Relaxed crystal structures

Ti2CrFe (Fm-3m), relaxed in r2SCAN:
{"group": "Fm-3m", "cell": {"a": 6.04}, "sites": [["Cr", "4a", 0, 0, 0], ["Fe", "4b", 0.5, 0.5, 0.5], ["Ti", "8c", 0.25, 0.25, 0.25]]}
